Relaxed structures: I4/mmm SnF4(001) on P4/nmm LaSF(001)

1 cell of SnF4(001) on 1 of LaSF(001), with [010] along [100]; the film is strained by −0.6% and −0.6% in the plane and +0.3% along its normal. The learned potential PET-MAD placed the film on the substrate, for up to three pairs of terminations. DFT then relaxed up to 6 Å on each side of the interface, with the rest of the substrate held and the rest of the film rigid, and the same atoms of each slab alone.

The interface (26 F, 6 La, 6 S and 5 Sn atoms), relaxed in r2SCAN+rVV10:
43
Lattice="4.0386 0 0 0 4.0386 0 0 0 53.76" pbc="T T F"
S 2.022 0.001 7.037
La 0.004 2.014 7.932
F 2.022 2.016 9.547
F 0.006 4.034 9.549
La 2.022 4.037 11.154
S 0 2.019 11.977
S 2.019 0 14.083
La 0 2.019 14.905
F 0 0 16.496
F 2.019 2.019 16.496
La 2.019 0 18.087
S 0 2.019 18.91
S 2.019 0 21.015
La 0.001 2.019 21.85
F 2.022 2.018 23.427
F 0.001 4.038 23.427
La 2.022 4.037 25.028
S 0.004 2.017 25.92
F 2.03 4.036 27.564
F 2.035 2.018 29.398
F 0.015 4.037 29.398
Sn 2.034 4.037 29.462
F 0.018 2.018 31.376
F 2.036 4.037 31.355
Sn 0.018 2.017 33.273
F 2.038 2.017 33.274
F 0.018 4.037 33.273
F 0.018 2.017 35.176
F 2.038 4.037 35.187
F 2.037 2.017 37.089
F 0.018 4.037 37.09
Sn 2.038 4.037 37.089
F 0.018 2.017 39.003
F 2.038 4.036 38.992
Sn 0.018 2.017 40.905
F 2.038 2.017 40.906
F 0.018 4.037 40.904
F 0.018 2.018 42.798
F 2.033 0.001 42.927
F 2.039 2.016 44.836
F 0.014 4.035 44.836
Sn 2.034 4.034 44.819
F 2.026 0 46.698

The strained slab of I4/mmm SnF4(001) alone (20 F and 5 Sn atoms), relaxed in r2SCAN+rVV10:
25
Lattice="4.0386 0 0 0 4.0386 0 0 0 33.6" pbc="T T F"
F 2.042 4.034 7.238
F 2.043 2.014 9.09
F 0.023 4.034 9.09
Sn 2.042 4.033 9.11
F 2.043 4.034 11.001
F 0.025 2.015 11.093
Sn 0.027 2.016 12.985
F 2.047 2.016 12.985
F 0.027 4.035 12.984
F 0.027 2.015 14.887
F 2.047 4.035 14.898
F 2.046 2.016 16.8
F 0.027 4.035 16.801
Sn 2.047 4.035 16.8
F 0.027 2.016 18.714
F 2.046 4.035 18.703
Sn 0.027 2.016 20.616
F 2.047 2.016 20.617
F 0.027 4.035 20.616
F 0.026 2.016 22.509
F 2.042 4.037 22.638
F 2.047 2.014 24.547
F 0.023 4.033 24.547
Sn 2.043 4.032 24.53
F 2.035 4.037 26.409
